Relaxed structures: Fm-3m RbI(100) on I41/a SrMoO4(001)

1 cell of RbI(100) on 1 of SrMoO4(001), with [01-1] along [100]; the film is strained by +4.2% and +4.2% in the plane and −0.8% along its normal. The learned potential PET-MAD placed the film on the substrate, for up to three pairs of terminations. DFT then relaxed up to 6 Å on each side of the interface, with the rest of the substrate held and the rest of the film rigid, and the same atoms of each slab alone.

The interface (5 I, 7 Mo, 28 O, 5 Rb and 7 Sr atoms), relaxed in r2SCAN+rVV10:
52
Lattice="5.3917 0 0 0 5.3917 0 0 0 50.4" pbc="T T F"
O 4.553 1.185 6.774
O 0.833 4.214 6.772
Sr 2.691 2.696 7.741
Mo 5.388 0.002 7.761
O 1.288 0.849 8.682
O 4.1 4.542 8.681
O 4.12 1.903 9.7
O 1.27 3.488 9.701
Sr 2.694 0 10.667
Mo 5.391 2.695 10.659
O 0.76 1.437 11.647
O 4.63 3.954 11.646
O 3.457 1.424 12.668
O 1.934 3.968 12.668
Sr 0 0 13.648
Mo 2.696 2.696 13.648
O 1.424 1.934 14.628
O 3.968 3.457 14.628
O 3.968 0.761 15.641
O 1.424 4.63 15.641
Mo 2.696 0 16.621
Sr 0 2.696 16.621
O 1.934 1.272 17.602
O 3.457 4.12 17.602
O 4.63 1.272 18.615
O 0.761 4.12 18.615
Mo 0 0 19.595
Sr 2.696 2.696 19.595
O 1.272 0.761 20.575
O 4.12 4.63 20.575
O 4.15 1.93 21.602
O 1.242 3.462 21.601
Sr 2.696 0.001 22.553
Mo 0 2.696 22.605
O 0.82 1.446 23.574
O 4.572 3.946 23.574
O 3.559 1.383 24.497
O 1.832 4.01 24.496
Mo 2.696 2.697 25.368
Sr 0 0.001 25.568
O 1.542 1.913 26.426
O 3.85 3.482 26.426
I 0 0.003 29.029
Rb 2.696 2.699 29.028
Rb 0.012 0.008 32.663
I 2.708 2.704 32.67
I 0.017 0.005 36.295
Rb 2.713 2.701 36.295
Rb 0.028 0.016 39.939
I 2.706 2.702 39.934
Rb 2.714 2.706 43.547
I 0.016 0.009 43.589

The strained slab of Fm-3m RbI(100) alone (5 I and 5 Rb atoms), relaxed in r2SCAN+rVV10:
10
Lattice="5.3917 0 0 0 5.3917 0 0 0 28" pbc="T T F"
I 5.385 0.02 6.694
Rb 2.702 2.712 6.751
Rb 0.012 0.013 10.358
I 2.716 2.712 10.362
I 0.021 0.004 14.012
Rb 2.717 2.7 14.012
Rb 0.033 0.015 17.656
I 2.71 2.701 17.651
I 0.02 0.008 21.306
Rb 2.718 2.705 21.264
